Relaxed surfaces of Fe13Pt3 (Amm2)

Miller indices refer to the conventional cell with roughly a = 5.8 Å, b = 8.3 Å, c = 8.4 Å. A slab's termination, or an adsorbate's site, needn't be the most stable one. Unless it was free, the lattice is the bulk crystal's, which may come from another functional.

A (001) slab (39 Fe and 9 Pt atoms, net moment 112.4 μB), relaxed in RPBE with the first 24 atoms held:
48
Lattice="5.9015 0 0 0 8.3957 0 0 0 24.9192" pbc="T T F"
Fe 0 0 5.83
Fe 2.951 0 5.861
Fe 1.442 2.089 6.031
Fe 4.459 2.089 6.031
Pt 2.951 4.198 5.998
Fe 1.442 6.307 6.031
Fe 4.459 6.307 6.031
Fe 0 4.198 6.054
Pt 1.437 0 7.973
Pt 4.464 0 7.973
Fe 2.951 2.146 8.093
Fe 0 2.193 8.088
Fe 1.455 4.198 8.075
Fe 4.446 4.198 8.075
Fe 0 6.202 8.088
Fe 2.951 6.25 8.093
Fe 0 4.198 10.102
Fe 2.951 4.198 10.085
Fe 0 0 10.244
Fe 1.447 2.132 10.158
Fe 4.454 2.132 10.158
Fe 1.447 6.264 10.158
Fe 4.454 6.264 10.158
Pt 2.951 0 10.304
Pt 1.452 4.198 12.223
Pt 4.449 4.198 12.223
Fe 1.435 0 12.331
Fe 4.466 0 12.331
Fe 0 2.002 12.277
Fe 2.951 2.04 12.28
Fe 0 6.393 12.277
Fe 2.951 6.356 12.28
Fe 2.951 0 14.332
Fe 0 0 14.363
Fe 1.447 2.078 14.357
Fe 4.455 2.078 14.357
Fe 1.447 6.317 14.357
Fe 4.455 6.317 14.357
Fe 0 4.198 14.481
Pt 2.951 4.198 14.563
Pt 1.493 0 16.44
Pt 4.409 0 16.44
Fe 0 2.147 16.428
Fe 2.951 2.172 16.437
Fe 0 6.249 16.428
Fe 2.951 6.224 16.437
Fe 1.387 4.198 16.56
Fe 4.515 4.198 16.56

A (001) slab with O added as an adsorbate (78 Fe, 1 O and 18 Pt atoms, net moment 225.3 μB), relaxed in RPBE with the first 48 atoms held:
97
Lattice="5.9015 8.3957 0 -5.9015 8.3957 0 0 0 24.9192" pbc="T T F"
Fe -1.388 4.198 5.862
Fe 1.388 4.198 5.862
Fe -1.388 12.594 5.862
Fe 1.388 12.594 5.862
Fe 0 2.147 5.984
Fe -2.951 6.224 5.976
Fe 0 6.248 5.984
Fe 2.951 6.224 5.976
Pt -4.41 8.396 5.976
Pt -1.492 8.396 5.976
Pt 1.492 8.396 5.976
Pt 4.41 8.396 5.976
Fe 0 10.543 5.984
Fe -2.951 10.567 5.976
Fe 2.951 10.567 5.976
Fe 0 14.644 5.984
Pt -2.951 4.198 7.86
Fe 0 4.198 7.937
Pt 2.951 4.198 7.86
Fe 0 12.594 7.937
Fe 0 0 8.055
Fe -1.446 2.078 8.054
Fe 1.446 2.078 8.054
Fe -1.446 6.318 8.054
Fe 1.446 6.318 8.054
Fe -2.951 8.396 8.084
Fe 0 8.396 8.055
Fe 2.951 8.396 8.084
Fe -1.446 10.473 8.054
Fe 1.446 10.473 8.054
Fe -1.446 14.714 8.054
Fe 1.446 14.714 8.054
Fe 0 2.002 10.129
Fe -2.951 6.353 10.123
Fe 0 6.394 10.129
Fe 2.951 6.353 10.123
Fe -4.461 8.396 10.085
Fe -1.441 8.396 10.085
Fe 1.441 8.396 10.085
Fe 4.461 8.396 10.085
Fe -2.951 10.439 10.123
Fe 0 10.397 10.129
Fe 2.951 10.439 10.123
Fe 0 14.79 10.129
Pt -1.445 4.198 10.2
Pt 1.445 4.198 10.2
Pt -1.445 12.594 10.2
Pt 1.445 12.594 10.2
Pt -2.947 8.396 12.124
Pt 2.95 8.396 12.107
Fe 1.451 6.26 12.244
Fe 0.007 8.396 12.154
Fe 5.892 8.396 12.164
Fe 1.451 10.532 12.244
Fe -1.45 2.135 12.251
Fe 1.448 2.131 12.256
Fe -2.949 4.203 12.333
Fe -0.001 4.196 12.323
Fe -1.448 6.263 12.252
Fe -1.448 10.528 12.252
Fe -2.949 12.589 12.333
Fe -0.001 12.596 12.323
Fe -1.45 14.657 12.251
Fe 1.448 14.661 12.256
Fe -0.004 2.193 14.343
Fe -1.457 4.203 14.348
Fe 1.453 4.179 14.341
Fe 0.012 6.197 14.321
Fe 2.944 6.238 14.313
Fe -2.956 6.266 14.337
Fe -2.956 10.525 14.337
Fe 0.012 10.595 14.321
Fe 2.944 10.554 14.313
Fe -1.457 12.588 14.348
Fe 1.453 12.612 14.341
Fe -0.004 14.599 14.343
Pt -4.496 8.396 14.414
Pt -1.41 8.396 14.427
Pt 1.448 8.396 14.434
Pt 4.44 8.396 14.435
Fe -1.488 2.117 16.377
Pt -2.97 4.238 16.418
Fe 0.017 4.173 16.369
Fe -1.4 6.291 16.381
Fe 1.447 6.288 16.387
Fe 4.414 6.279 16.377
Fe -1.4 10.5 16.381
Fe 1.447 10.503 16.387
Pt -2.97 12.553 16.418
Fe 0.017 12.618 16.369
Fe -4.469 6.372 16.461
Fe -2.828 8.396 16.549
Fe -4.469 10.419 16.461
Fe 0.026 8.396 16.577
Fe 2.936 8.396 16.555
Fe 5.777 8.396 16.597
O -4.409 8.396 17.568

A (001) slab with O added as an adsorbate (78 Fe, 1 O and 18 Pt atoms, net moment 225.2 μB), relaxed in RPBE with the first 48 atoms held:
97
Lattice="5.9015 8.3957 0 -5.9015 8.3957 0 0 0 24.9192" pbc="T T F"
Fe -1.388 4.198 5.862
Fe 1.388 4.198 5.862
Fe -1.388 12.594 5.862
Fe 1.388 12.594 5.862
Fe 0 2.147 5.984
Fe -2.951 6.224 5.976
Fe 0 6.248 5.984
Fe 2.951 6.224 5.976
Pt -4.41 8.396 5.976
Pt -1.492 8.396 5.976
Pt 1.492 8.396 5.976
Pt 4.41 8.396 5.976
Fe 0 10.543 5.984
Fe -2.951 10.567 5.976
Fe 2.951 10.567 5.976
Fe 0 14.644 5.984
Pt -2.951 4.198 7.86
Fe 0 4.198 7.937
Pt 2.951 4.198 7.86
Fe 0 12.594 7.937
Fe 0 0 8.055
Fe -1.446 2.078 8.054
Fe 1.446 2.078 8.054
Fe -1.446 6.318 8.054
Fe 1.446 6.318 8.054
Fe -2.951 8.396 8.084
Fe 0 8.396 8.055
Fe 2.951 8.396 8.084
Fe -1.446 10.473 8.054
Fe 1.446 10.473 8.054
Fe -1.446 14.714 8.054
Fe 1.446 14.714 8.054
Fe 0 2.002 10.129
Fe -2.951 6.353 10.123
Fe 0 6.394 10.129
Fe 2.951 6.353 10.123
Fe -4.461 8.396 10.085
Fe -1.441 8.396 10.085
Fe 1.441 8.396 10.085
Fe 4.461 8.396 10.085
Fe -2.951 10.439 10.123
Fe 0 10.397 10.129
Fe 2.951 10.439 10.123
Fe 0 14.79 10.129
Pt -1.445 4.198 10.2
Pt 1.445 4.198 10.2
Pt -1.445 12.594 10.2
Pt 1.445 12.594 10.2
Pt -2.942 8.39 12.128
Pt 2.956 8.396 12.12
Fe -1.449 2.136 12.242
Fe -0.003 8.394 12.168
Fe 5.888 8.393 12.17
Fe -1.454 10.528 12.241
Fe 1.45 10.529 12.236
Fe 1.444 14.665 12.241
Fe 1.446 2.124 12.25
Fe -2.952 4.204 12.326
Fe 0.003 4.196 12.321
Fe 2.946 4.193 12.332
Fe -1.441 6.26 12.253
Fe 1.452 6.261 12.252
Fe -0.002 12.596 12.315
Fe -1.458 14.654 12.253
Fe -0.012 2.186 14.323
Fe -1.457 4.196 14.333
Fe 1.451 4.189 14.347
Fe 0.013 6.195 14.34
Fe 2.937 6.239 14.339
Fe -2.952 6.257 14.31
Fe -2.951 10.53 14.316
Fe 2.945 10.545 14.3
Fe -0.003 10.592 14.298
Fe -1.457 12.59 14.334
Fe 1.453 12.599 14.327
Fe -0.008 14.6 14.315
Pt -4.48 8.393 14.436
Pt 1.433 8.395 14.429
Pt -1.413 8.396 14.46
Pt 4.435 8.397 14.466
Fe 1.424 10.505 16.316
Fe 1.435 2.082 16.383
Fe -0.026 4.163 16.359
Fe -1.474 6.291 16.354
Fe -1.432 10.459 16.38
Fe 4.437 10.464 16.388
Pt -2.93 12.554 16.412
Fe 0.005 12.577 16.356
Pt 2.947 12.582 16.405
Fe -1.411 14.673 16.365
Fe 1.439 14.697 16.376
Fe 1.428 6.207 16.493
Fe -2.959 8.394 16.544
Fe -5.899 8.394 16.586
Fe -0.006 8.365 16.646
Fe 2.968 8.356 16.615
O 1.495 7.76 17.664

A (001) slab with O added as an adsorbate (78 Fe, 1 O and 18 Pt atoms, net moment 225.4 μB), relaxed in RPBE with the first 48 atoms held:
97
Lattice="5.9015 8.3957 0 -5.9015 8.3957 0 0 0 24.9192" pbc="T T F"
Fe 0 0 5.83
Fe 0 8.396 5.83
Fe -2.951 8.396 5.861
Fe 2.951 8.396 5.861
Fe -1.442 2.089 6.031
Fe 1.442 2.089 6.031
Pt -2.951 4.198 5.998
Pt 2.951 4.198 5.998
Fe -1.442 6.307 6.031
Fe 1.442 6.307 6.031
Fe -1.442 10.484 6.031
Fe 1.442 10.484 6.031
Fe -1.442 14.703 6.031
Fe 1.442 14.703 6.031
Fe 0 4.198 6.054
Fe 0 12.594 6.054
Pt -4.464 8.396 7.973
Pt -1.437 8.396 7.973
Pt 1.437 8.396 7.973
Pt 4.464 8.396 7.973
Fe 0 2.193 8.088
Fe -1.455 4.198 8.075
Fe 1.455 4.198 8.075
Fe -2.951 6.25 8.093
Fe 0 6.202 8.088
Fe 2.951 6.25 8.093
Fe -2.951 10.541 8.093
Fe 2.951 10.541 8.093
Fe 0 10.589 8.088
Fe -1.455 12.594 8.075
Fe 1.455 12.594 8.075
Fe 0 14.598 8.088
Fe -2.951 4.198 10.085
Fe 0 4.198 10.102
Fe 2.951 4.198 10.085
Fe 0 12.594 10.102
Fe 0 0 10.244
Fe -1.447 2.132 10.158
Fe 1.447 2.132 10.158
Fe -1.447 6.264 10.158
Fe 1.447 6.264 10.158
Fe 0 8.396 10.244
Fe -1.447 10.528 10.158
Fe 1.447 10.528 10.158
Fe -1.447 14.659 10.158
Fe 1.447 14.659 10.158
Pt -2.951 8.396 10.304
Pt 2.951 8.396 10.304
Pt -1.452 4.2 12.218
Pt 1.45 4.2 12.215
Pt -1.45 12.595 12.215
Pt 1.452 12.595 12.218
Fe 0.003 2.004 12.281
Fe -2.951 6.358 12.275
Fe 0.003 6.396 12.282
Fe 2.951 6.358 12.294
Fe -4.468 8.398 12.332
Fe -1.433 8.398 12.332
Fe 1.433 8.398 12.333
Fe 4.468 8.398 12.333
Fe -2.951 10.438 12.293
Fe -0.003 10.4 12.281
Fe 2.951 10.437 12.274
Fe -0.003 14.791 12.282
Fe -2.951 8.407 14.326
Fe 2.951 8.393 14.326
Fe 0 0.004 14.369
Fe -1.454 2.079 14.352
Fe 1.446 2.088 14.379
Fe -1.453 6.326 14.352
Fe 1.447 6.317 14.381
Fe 0 8.4 14.369
Fe -1.446 10.484 14.379
Fe 1.454 10.474 14.352
Fe -1.446 14.712 14.381
Fe 1.453 14.722 14.352
Fe -0.009 4.202 14.473
Pt 2.951 4.203 14.531
Fe 0.009 12.598 14.473
Pt -2.951 4.203 14.552
Fe -0.049 2.132 16.424
Fe -2.951 6.251 16.442
Fe -0.05 6.275 16.424
Pt -4.39 8.441 16.439
Pt -1.511 8.441 16.439
Pt 1.511 8.362 16.439
Pt 4.391 8.362 16.438
Fe 0.049 10.528 16.424
Fe 2.951 10.551 16.443
Fe 0.05 14.671 16.424
Fe -1.405 4.203 16.545
Fe 2.951 6.158 16.55
Fe -2.951 10.646 16.548
Fe 1.405 12.599 16.545
Fe 1.301 4.204 16.581
Fe -1.3 12.6 16.581
O 2.951 4.207 17.556

A (001) slab (78 Fe and 18 Pt atoms, net moment 225.3 μB), relaxed in RPBE with the first 48 atoms held:
96
Lattice="5.9015 8.3957 0 -5.9015 8.3957 0 0 0 24.9192" pbc="T T F"
Fe -1.388 4.198 5.862
Fe 1.388 4.198 5.862
Fe -1.388 12.594 5.862
Fe 1.388 12.594 5.862
Fe 0 2.147 5.984
Fe -2.951 6.224 5.976
Fe 0 6.248 5.984
Fe 2.951 6.224 5.976
Pt -4.41 8.396 5.976
Pt -1.492 8.396 5.976
Pt 1.492 8.396 5.976
Pt 4.41 8.396 5.976
Fe 0 10.543 5.984
Fe -2.951 10.567 5.976
Fe 2.951 10.567 5.976
Fe 0 14.644 5.984
Pt -2.951 4.198 7.86
Fe 0 4.198 7.937
Pt 2.951 4.198 7.86
Fe 0 12.594 7.937
Fe 0 0 8.055
Fe -1.446 2.078 8.054
Fe 1.446 2.078 8.054
Fe -1.446 6.318 8.054
Fe 1.446 6.318 8.054
Fe -2.951 8.396 8.084
Fe 0 8.396 8.055
Fe 2.951 8.396 8.084
Fe -1.446 10.473 8.054
Fe 1.446 10.473 8.054
Fe -1.446 14.714 8.054
Fe 1.446 14.714 8.054
Fe 0 2.002 10.129
Fe -2.951 6.353 10.123
Fe 0 6.394 10.129
Fe 2.951 6.353 10.123
Fe -4.461 8.396 10.085
Fe -1.441 8.396 10.085
Fe 1.441 8.396 10.085
Fe 4.461 8.396 10.085
Fe -2.951 10.439 10.123
Fe 0 10.397 10.129
Fe 2.951 10.439 10.123
Fe 0 14.79 10.129
Pt -1.445 4.198 10.2
Pt 1.445 4.198 10.2
Pt -1.445 12.594 10.2
Pt 1.445 12.594 10.2
Pt -2.95 8.393 12.118
Pt 2.95 8.394 12.118
Fe -1.451 2.13 12.248
Fe 1.449 2.13 12.248
Fe -1.449 6.261 12.249
Fe 1.45 6.26 12.25
Fe 0.001 8.393 12.165
Fe 5.9 8.393 12.165
Fe -1.449 10.525 12.248
Fe 1.45 10.525 12.248
Fe -1.451 14.656 12.249
Fe 1.449 14.657 12.248
Fe 0 4.195 12.322
Fe -2.951 12.589 12.333
Fe 0 12.59 12.321
Fe 2.95 12.592 12.332
Fe -0.002 2.186 14.324
Fe -1.458 4.192 14.342
Fe 1.454 4.19 14.344
Fe -2.952 6.245 14.319
Fe 0 6.195 14.325
Fe 2.95 6.241 14.323
Fe -2.951 10.535 14.32
Fe 2.949 10.536 14.318
Fe 0.001 10.582 14.322
Fe -1.454 12.587 14.343
Fe 1.455 12.588 14.343
Fe 0 14.592 14.323
Pt -4.468 8.39 14.44
Pt -1.434 8.389 14.44
Pt 1.437 8.387 14.444
Pt 4.463 8.388 14.442
Fe -1.446 2.079 16.381
Fe 1.44 2.081 16.381
Fe -0.004 4.188 16.363
Fe -1.445 6.299 16.381
Fe 1.439 6.295 16.383
Fe -1.438 10.476 16.381
Fe 1.441 10.474 16.382
Pt -2.949 12.584 16.422
Fe 0.002 12.584 16.366
Pt 2.949 12.585 16.423
Fe -1.438 14.693 16.381
Fe 1.442 14.697 16.381
Fe -2.951 8.389 16.551
Fe 0 8.385 16.589
Fe 2.951 8.385 16.555
Fe -0.001 16.785 16.587
